Relaxed surfaces of HfTe5 (Cmcm)

Miller indices refer to the conventional cell with roughly a = 4.0 Å, b = 14.5 Å, c = 13.7 Å. A slab's termination, or an adsorbate's site, needn't be the most stable one. Unless it was free, the lattice is the bulk crystal's, which may come from another functional.

A (010) slab (2 Hf and 10 Te atoms), relaxed in RPBE:
12
Lattice="3.98 0 0 0 13.7083 0 0 0 20.2339" pbc="T T F"
Te 0 8.888 7.406
Te 0 11.674 7.406
Te 1.99 3.427 8.861
Hf 1.99 10.281 9.109
Te 0 0.914 9.527
Te 0 5.94 9.527
Te 1.99 7.768 10.707
Te 1.99 12.794 10.707
Hf 0 3.427 11.125
Te 0 10.281 11.372
Te 1.99 2.034 12.828
Te 1.99 4.82 12.828

A (010) slab with H added as an adsorbate (1 H, 4 Hf and 20 Te atoms), relaxed in RPBE with the first 12 atoms held:
25
Lattice="7.9601 0 0 0 13.7083 0 0 0 20.2339" pbc="T T F"
Te 0 8.888 6.156
Te 3.98 8.888 6.156
Te 0 11.674 6.156
Te 3.98 11.674 6.156
Te 1.99 3.427 7.611
Te 5.97 3.427 7.611
Hf 1.99 10.281 7.859
Hf 5.97 10.281 7.859
Te 0 0.914 8.277
Te 3.98 0.914 8.277
Te 0 5.94 8.277
Te 3.98 5.94 8.277
Te 1.99 7.8 9.394
Te 1.99 12.792 9.428
Te 5.97 12.808 9.449
Te 5.97 7.76 9.457
Hf 0.043 3.409 9.94
Hf 3.937 3.409 9.94
Te 3.981 10.284 10.127
Te 7.959 10.284 10.127
Te 1.99 1.833 11.426
Te 5.97 2.011 11.589
Te 5.97 4.786 11.633
Te 1.99 5.135 11.579
H 1.99 4.286 13.038

A (010) slab with H added as an adsorbate (1 H, 4 Hf and 20 Te atoms), relaxed in RPBE with the first 12 atoms held:
25
Lattice="7.9601 0 0 0 13.7083 0 0 0 20.2339" pbc="T T F"
Te 0 8.888 6.156
Te 3.98 8.888 6.156
Te 0 11.674 6.156
Te 3.98 11.674 6.156
Te 1.99 3.427 7.611
Te 5.97 3.427 7.611
Hf 1.99 10.281 7.859
Hf 5.97 10.281 7.859
Te 0 0.914 8.277
Te 3.98 0.914 8.277
Te 0 5.94 8.277
Te 3.98 5.94 8.277
Te 1.988 7.768 9.474
Te 5.972 7.768 9.474
Te 1.989 12.789 9.47
Te 5.971 12.789 9.47
Hf 3.98 3.428 9.825
Hf 0 3.397 9.858
Te 0 10.293 10.125
Te 3.98 10.286 10.125
H 0 2.168 11.422
Te 1.994 4.825 11.565
Te 5.966 4.825 11.565
Te 2.151 2.036 11.682
Te 5.809 2.036 11.682

A (010) slab with H added as an adsorbate (1 H, 4 Hf and 20 Te atoms), relaxed in RPBE with the first 12 atoms held:
25
Lattice="7.9601 0 0 0 13.7083 0 0 0 20.2339" pbc="T T F"
Te 0 8.888 6.156
Te 3.98 8.888 6.156
Te 0 11.674 6.156
Te 3.98 11.674 6.156
Te 1.99 3.427 7.611
Te 5.97 3.427 7.611
Hf 1.99 10.281 7.859
Hf 5.97 10.281 7.859
Te 0 0.914 8.277
Te 3.98 0.914 8.277
Te 0 5.94 8.277
Te 3.98 5.94 8.277
Te 5.877 7.742 9.442
Te 2.069 12.832 9.441
Te 1.938 7.728 9.537
Te 6.049 12.786 9.483
Hf 3.979 3.431 9.873
Hf 7.957 3.424 9.869
Te 3.953 10.302 10.12
Te 7.879 10.446 10.168
H 0.584 8.576 10.536
Te 1.978 2.03 11.572
Te 5.957 2.04 11.581
Te 1.995 4.821 11.576
Te 5.978 4.827 11.573

A (010) slab with OH added as an adsorbate (1 H, 4 Hf, 1 O and 20 Te atoms), relaxed in RPBE with the first 12 atoms held:
26
Lattice="7.9601 0 0 0 13.7083 0 0 0 20.2339" pbc="T T F"
Te 0 8.888 6.156
Te 3.98 8.888 6.156
Te 0 11.674 6.156
Te 3.98 11.674 6.156
Te 1.99 3.427 7.611
Te 5.97 3.427 7.611
Hf 1.99 10.281 7.859
Hf 5.97 10.281 7.859
Te 0 0.914 8.277
Te 3.98 0.914 8.277
Te 0 5.94 8.277
Te 3.98 5.94 8.277
Te 1.992 12.802 9.445
Te 5.969 12.801 9.446
Te 1.988 7.754 9.457
Te 5.972 7.755 9.456
Hf 3.984 3.412 9.917
Hf 7.957 3.41 9.919
Te 0 10.3 10.127
Te 3.98 10.298 10.128
O 0 2.103 11.474
Te 2.029 4.827 11.532
Te 5.93 4.834 11.534
Te 2.642 1.826 12.081
Te 5.323 1.824 12.079
H 0.002 2.515 12.355

A (010) slab with OH added as an adsorbate (1 H, 4 Hf, 1 O and 20 Te atoms), relaxed in RPBE with the first 12 atoms held:
26
Lattice="7.9601 0 0 0 13.7083 0 0 0 20.2339" pbc="T T F"
Te 0 8.888 6.156
Te 3.98 8.888 6.156
Te 0 11.674 6.156
Te 3.98 11.674 6.156
Te 1.99 3.427 7.611
Te 5.97 3.427 7.611
Hf 1.99 10.281 7.859
Hf 5.97 10.281 7.859
Te 0 0.914 8.277
Te 3.98 0.914 8.277
Te 0 5.94 8.277
Te 3.98 5.94 8.277
Te 1.98 7.793 9.428
Te 5.965 7.761 9.449
Te 2.018 12.773 9.414
Te 5.984 12.801 9.455
Hf 3.915 3.436 9.919
Hf 0.028 3.403 9.974
Te 0.002 10.287 10.128
Te 3.982 10.299 10.129
Te 2.044 4.904 11.512
Te 5.851 2.052 11.64
Te 5.961 4.821 11.596
Te 1.679 1.963 11.883
O 0.759 0.033 12.152
H 1.177 13.372 12.951

A (010) slab (4 Hf and 20 Te atoms), relaxed in RPBE with the first 12 atoms held:
24
Lattice="7.9601 0 0 0 13.7083 0 0 0 20.2339" pbc="T T F"
Te 0 8.888 6.156
Te 3.98 8.888 6.156
Te 0 11.674 6.156
Te 3.98 11.674 6.156
Te 1.99 3.427 7.611
Te 5.97 3.427 7.611
Hf 1.99 10.281 7.859
Hf 5.97 10.281 7.859
Te 0 0.914 8.277
Te 3.98 0.914 8.277
Te 0 5.94 8.277
Te 3.98 5.94 8.277
Te 1.991 7.763 9.452
Te 5.97 7.763 9.452
Te 1.989 12.799 9.454
Te 5.971 12.799 9.454
Hf 0 3.428 9.874
Hf 3.98 3.427 9.872
Te 0 10.28 10.124
Te 3.98 10.283 10.123
Te 1.991 2.038 11.579
Te 5.971 2.038 11.579
Te 1.99 4.824 11.576
Te 5.968 4.824 11.577

A (010) slab with N added as an adsorbate (4 Hf, 1 N and 20 Te atoms), relaxed in RPBE with the first 12 atoms held:
25
Lattice="7.9601 0 0 0 13.7083 0 0 0 20.2339" pbc="T T F"
Te 0 8.888 6.156
Te 3.98 8.888 6.156
Te 0 11.674 6.156
Te 3.98 11.674 6.156
Te 1.99 3.427 7.611
Te 5.97 3.427 7.611
Hf 1.99 10.281 7.859
Hf 5.97 10.281 7.859
Te 0 0.914 8.277
Te 3.98 0.914 8.277
Te 0 5.94 8.277
Te 3.98 5.94 8.277
Te 1.978 7.796 9.414
Te 1.978 12.766 9.414
Te 5.967 7.761 9.455
Te 5.966 12.801 9.456
Hf 3.942 3.427 9.966
Hf 0.154 3.429 10.084
Te 3.981 10.279 10.127
Te 7.959 10.285 10.13
Te 2.092 1.783 11.591
Te 5.961 2.039 11.643
Te 2.097 5.076 11.591
Te 5.962 4.809 11.652
N 0.868 3.431 12.115

A (010) slab with N added as an adsorbate (4 Hf, 1 N and 20 Te atoms), relaxed in RPBE with the first 12 atoms held:
25
Lattice="7.9601 0 0 0 13.7083 0 0 0 20.2339" pbc="T T F"
Te 0 8.888 6.156
Te 3.98 8.888 6.156
Te 0 11.674 6.156
Te 3.98 11.674 6.156
Te 1.99 3.427 7.611
Te 5.97 3.427 7.611
Hf 1.99 10.281 7.859
Hf 5.97 10.281 7.859
Te 0 0.914 8.277
Te 3.98 0.914 8.277
Te 0 5.94 8.277
Te 3.98 5.94 8.277
Te 1.99 12.809 9.411
Te 5.97 7.769 9.481
Te 5.97 12.706 9.545
N 1.99 9.139 9.568
Hf 0.009 3.394 9.882
Hf 3.971 3.394 9.882
Te 1.99 7.256 10.077
Te 4.084 10.496 10.177
Te 7.857 10.496 10.177
Te 1.99 1.796 11.455
Te 5.97 4.833 11.545
Te 5.97 2.043 11.606
Te 1.99 4.541 11.85
